Relaxed surfaces of Ga2Hf5N3 (R-3m)

Miller indices refer to the conventional cell with roughly a = 3.2 Å, c = 49.8 Å. A slab's termination, or an adsorbate's site, needn't be the most stable one. Unless it was free, the lattice is the bulk crystal's, which may come from another functional.

A (01-12) slab with H added as an adsorbate (Ga16HHf40N24), relaxed in r2SCAN with the first 40 atoms held:
81
Lattice="6.3805 0 0 0 16.6632 0 0 0 27.6677" pbc="T T F"
Ga 0 4.705 6.57
Ga 3.19 4.705 6.57
Hf 1.595 2.391 7.081
Hf 4.785 2.391 7.081
Hf 1.595 6.879 7.532
Hf 4.785 6.879 7.532
N 0 0.98 7.628
N 3.19 0.98 7.628
N 0 8.119 8.382
N 3.19 8.119 8.382
Hf 1.595 16.422 8.583
Hf 4.785 16.422 8.583
Ga 1.595 4.48 9.041
Ga 4.785 4.48 9.041
N 0 14.943 9.23
N 3.19 14.943 9.23
Hf 1.595 9.156 9.516
Hf 4.785 9.156 9.516
Hf 0 2.218 9.669
Hf 3.19 2.218 9.669
Hf 1.595 13.633 10.026
Hf 4.785 13.633 10.026
Hf 0 6.566 10.162
Hf 3.19 6.566 10.162
N 1.595 0.764 10.443
N 4.785 0.764 10.443
Ga 0 11.307 10.563
Ga 3.19 11.307 10.563
N 1.595 7.756 11.208
N 4.785 7.756 11.208
Hf 0 16.069 11.281
Hf 3.19 16.069 11.281
Ga 0 4.176 11.72
Ga 3.19 4.176 11.72
N 1.595 14.618 11.915
N 4.785 14.618 11.915
Hf 0 8.882 12.284
Hf 3.19 8.882 12.284
Hf 1.595 1.895 12.366
Hf 4.785 1.895 12.366
Hf 3.193 13.247 12.806
Hf 6.378 13.246 12.806
Hf 1.595 6.255 12.877
Hf 4.785 6.255 12.874
N 0.001 0.522 13.248
N 3.189 0.522 13.248
Ga 1.595 10.964 13.435
Ga 4.785 10.961 13.435
Hf 1.595 15.73 13.889
Hf 4.785 15.735 13.883
N 0.004 7.384 13.97
N 3.186 7.384 13.97
Ga 1.595 3.824 14.588
Ga 4.785 3.821 14.587
N 0.005 14.376 14.724
N 3.185 14.376 14.724
Hf 4.785 8.547 15.02
Hf 1.595 8.577 15.019
Hf 3.191 1.511 15.138
Hf 6.38 1.511 15.138
Hf 1.595 12.888 15.53
Hf 4.785 12.934 15.504
Hf 0.001 5.958 15.626
Hf 3.19 5.958 15.626
N 1.595 0.206 15.94
N 4.785 0.204 15.938
Ga 3.253 10.634 16.122
Ga 6.318 10.634 16.122
Hf 0.002 15.404 16.576
Hf 3.188 15.404 16.576
N 1.595 6.978 16.697
N 4.785 7.034 16.771
N 1.595 14.177 17.541
N 4.785 14.191 17.534
Hf 0.05 8.172 17.711
Hf 3.141 8.172 17.711
Hf 3.206 12.791 18.087
Hf 6.365 12.791 18.087
Ga 1.595 10.552 18.302
Ga 4.785 10.409 18.59
H 1.595 7.952 19.034

A (01-12) slab with H added as an adsorbate (Ga16HHf40N24), relaxed in r2SCAN with the first 40 atoms held:
81
Lattice="6.3805 0 0 0 16.6632 0 0 0 27.6677" pbc="T T F"
Ga 0 4.705 6.57
Ga 3.19 4.705 6.57
Hf 1.595 2.391 7.081
Hf 4.785 2.391 7.081
Hf 1.595 6.879 7.532
Hf 4.785 6.879 7.532
N 0 0.98 7.628
N 3.19 0.98 7.628
N 0 8.119 8.382
N 3.19 8.119 8.382
Hf 1.595 16.422 8.583
Hf 4.785 16.422 8.583
Ga 1.595 4.48 9.041
Ga 4.785 4.48 9.041
N 0 14.943 9.23
N 3.19 14.943 9.23
Hf 1.595 9.156 9.516
Hf 4.785 9.156 9.516
Hf 0 2.218 9.669
Hf 3.19 2.218 9.669
Hf 1.595 13.633 10.026
Hf 4.785 13.633 10.026
Hf 0 6.566 10.162
Hf 3.19 6.566 10.162
N 1.595 0.764 10.443
N 4.785 0.764 10.443
Ga 0 11.307 10.563
Ga 3.19 11.307 10.563
N 1.595 7.756 11.208
N 4.785 7.756 11.208
Hf 0 16.069 11.281
Hf 3.19 16.069 11.281
Ga 0 4.176 11.72
Ga 3.19 4.176 11.72
N 1.595 14.618 11.915
N 4.785 14.618 11.915
Hf 0 8.882 12.284
Hf 3.19 8.882 12.284
Hf 1.595 1.895 12.366
Hf 4.785 1.895 12.366
Hf 0 13.245 12.809
Hf 3.19 13.248 12.808
Hf 1.596 6.254 12.884
Hf 4.784 6.254 12.884
N 0 0.52 13.249
N 3.19 0.519 13.251
Ga 1.594 10.967 13.434
Ga 4.786 10.967 13.434
Hf 1.594 15.732 13.886
Hf 4.786 15.732 13.886
N 0 7.388 13.972
N 3.19 7.389 13.964
Ga 1.599 3.826 14.603
Ga 4.782 3.826 14.603
N 0 14.372 14.725
N 3.19 14.366 14.727
Hf 1.595 8.579 15
Hf 4.785 8.579 15
Hf 0 1.505 15.142
Hf 3.19 1.5 15.143
Hf 1.59 12.901 15.511
Hf 4.791 12.901 15.511
Hf 0 5.968 15.636
Hf 3.19 5.979 15.636
N 1.594 0.199 15.938
N 4.786 0.199 15.938
Ga 0 10.604 16.148
Ga 3.19 10.65 16.125
Hf 0 15.393 16.579
Hf 3.19 15.387 16.58
N 1.597 7.042 16.754
N 4.784 7.042 16.754
N 1.599 14.164 17.534
N 4.782 14.164 17.534
Hf 3.19 8.25 17.639
Hf 0 8.097 17.819
Hf 0 12.781 18.093
Hf 3.19 12.762 18.087
Ga 1.58 10.444 18.506
Ga 4.8 10.444 18.506
H 0 7.069 19.395

A (01-12) slab with N added as an adsorbate (Ga16Hf40N25), relaxed in r2SCAN with the first 40 atoms held:
81
Lattice="6.3805 0 0 0 16.6632 0 0 0 27.6677" pbc="T T F"
Ga 0 4.705 6.57
Ga 3.19 4.705 6.57
Hf 1.595 2.391 7.081
Hf 4.785 2.391 7.081
Hf 1.595 6.879 7.532
Hf 4.785 6.879 7.532
N 0 0.98 7.628
N 3.19 0.98 7.628
N 0 8.119 8.382
N 3.19 8.119 8.382
Hf 1.595 16.422 8.583
Hf 4.785 16.422 8.583
Ga 1.595 4.48 9.041
Ga 4.785 4.48 9.041
N 0 14.943 9.23
N 3.19 14.943 9.23
Hf 1.595 9.156 9.516
Hf 4.785 9.156 9.516
Hf 0 2.218 9.669
Hf 3.19 2.218 9.669
Hf 1.595 13.633 10.026
Hf 4.785 13.633 10.026
Hf 0 6.566 10.162
Hf 3.19 6.566 10.162
N 1.595 0.764 10.443
N 4.785 0.764 10.443
Ga 0 11.307 10.563
Ga 3.19 11.307 10.563
N 1.595 7.756 11.208
N 4.785 7.756 11.208
Hf 0 16.069 11.281
Hf 3.19 16.069 11.281
Ga 0 4.176 11.72
Ga 3.19 4.176 11.72
N 1.595 14.618 11.915
N 4.785 14.618 11.915
Hf 0 8.882 12.284
Hf 3.19 8.882 12.284
Hf 1.595 1.895 12.366
Hf 4.785 1.895 12.366
Hf 3.191 13.248 12.807
Hf 6.38 13.248 12.807
Hf 1.595 6.254 12.89
Hf 4.785 6.256 12.886
N 0.001 0.521 13.247
N 3.189 0.521 13.247
Ga 1.595 10.969 13.416
Ga 4.785 10.963 13.434
Hf 1.595 15.735 13.886
Hf 4.785 15.735 13.886
N 3.199 7.387 13.972
N 6.371 7.387 13.972
Ga 1.595 3.828 14.61
Ga 4.785 3.826 14.585
N 3.198 14.369 14.727
N 6.372 14.369 14.727
Hf 1.595 8.557 14.994
Hf 4.785 8.583 15.013
Hf 0 1.508 15.138
Hf 3.19 1.508 15.138
Hf 1.595 12.927 15.503
Hf 4.785 12.877 15.52
Hf 3.199 5.976 15.637
Hf 6.371 5.976 15.637
N 1.595 0.201 15.936
N 4.785 0.205 15.943
Ga 0.093 10.63 16.175
Ga 3.097 10.63 16.174
Hf 3.191 15.394 16.577
Hf 6.379 15.393 16.578
N 1.594 7.035 16.685
N 4.785 6.996 16.786
N 1.595 14.169 17.529
N 4.785 14.177 17.544
Hf 0.068 8.253 17.741
Hf 3.119 8.253 17.741
Hf 3.2 12.788 18.086
Hf 6.37 12.788 18.086
Ga 4.785 10.48 18.424
Ga 1.596 10.59 18.859
N 1.594 8.689 19.033

A (01-12) slab with N added as an adsorbate (Ga16Hf40N25), relaxed in r2SCAN with the first 40 atoms held:
81
Lattice="6.3805 0 0 0 16.6632 0 0 0 27.6677" pbc="T T F"
Ga 0 4.705 6.57
Ga 3.19 4.705 6.57
Hf 1.595 2.391 7.081
Hf 4.785 2.391 7.081
Hf 1.595 6.879 7.532
Hf 4.785 6.879 7.532
N 0 0.98 7.628
N 3.19 0.98 7.628
N 0 8.119 8.382
N 3.19 8.119 8.382
Hf 1.595 16.422 8.583
Hf 4.785 16.422 8.583
Ga 1.595 4.48 9.041
Ga 4.785 4.48 9.041
N 0 14.943 9.23
N 3.19 14.943 9.23
Hf 1.595 9.156 9.516
Hf 4.785 9.156 9.516
Hf 0 2.218 9.669
Hf 3.19 2.218 9.669
Hf 1.595 13.633 10.026
Hf 4.785 13.633 10.026
Hf 0 6.566 10.162
Hf 3.19 6.566 10.162
N 1.595 0.764 10.443
N 4.785 0.764 10.443
Ga 0 11.307 10.563
Ga 3.19 11.307 10.563
N 1.595 7.756 11.208
N 4.785 7.756 11.208
Hf 0 16.069 11.281
Hf 3.19 16.069 11.281
Ga 0 4.176 11.72
Ga 3.19 4.176 11.72
N 1.595 14.618 11.915
N 4.785 14.618 11.915
Hf 0 8.882 12.284
Hf 3.19 8.882 12.284
Hf 1.595 1.895 12.366
Hf 4.785 1.895 12.366
Hf 3.193 13.248 12.791
Hf 6.378 13.248 12.791
Hf 1.595 6.256 12.88
Hf 4.785 6.26 12.883
N 0.005 0.511 13.249
N 3.186 0.511 13.249
Ga 1.595 10.974 13.404
Ga 4.785 10.969 13.437
Hf 1.595 15.712 13.902
Hf 4.785 15.722 13.895
N 3.199 7.388 13.967
N 6.372 7.388 13.967
Ga 1.595 3.829 14.599
Ga 4.785 3.828 14.582
N 3.201 14.355 14.731
N 6.37 14.355 14.731
Hf 1.595 8.572 15.001
Hf 4.785 8.621 15.028
Hf 0 1.506 15.134
Hf 3.19 1.506 15.134
Hf 1.595 12.926 15.481
Hf 4.785 12.895 15.492
Hf 3.192 5.969 15.641
Hf 6.379 5.969 15.641
N 1.595 0.185 15.937
N 4.785 0.185 15.94
Ga 0.099 10.675 16.19
Ga 3.091 10.675 16.19
Hf 3.201 15.376 16.578
Hf 6.37 15.376 16.578
N 1.595 7.013 16.76
N 4.785 6.995 16.779
N 1.595 14.137 17.429
N 4.785 14.163 17.548
Hf 3.197 8.22 17.621
Hf 6.373 8.22 17.621
Hf 0.069 12.717 18.199
Hf 3.121 12.717 18.199
Ga 4.785 10.418 18.424
Ga 1.595 10.214 18.828
N 1.595 12.042 19.381
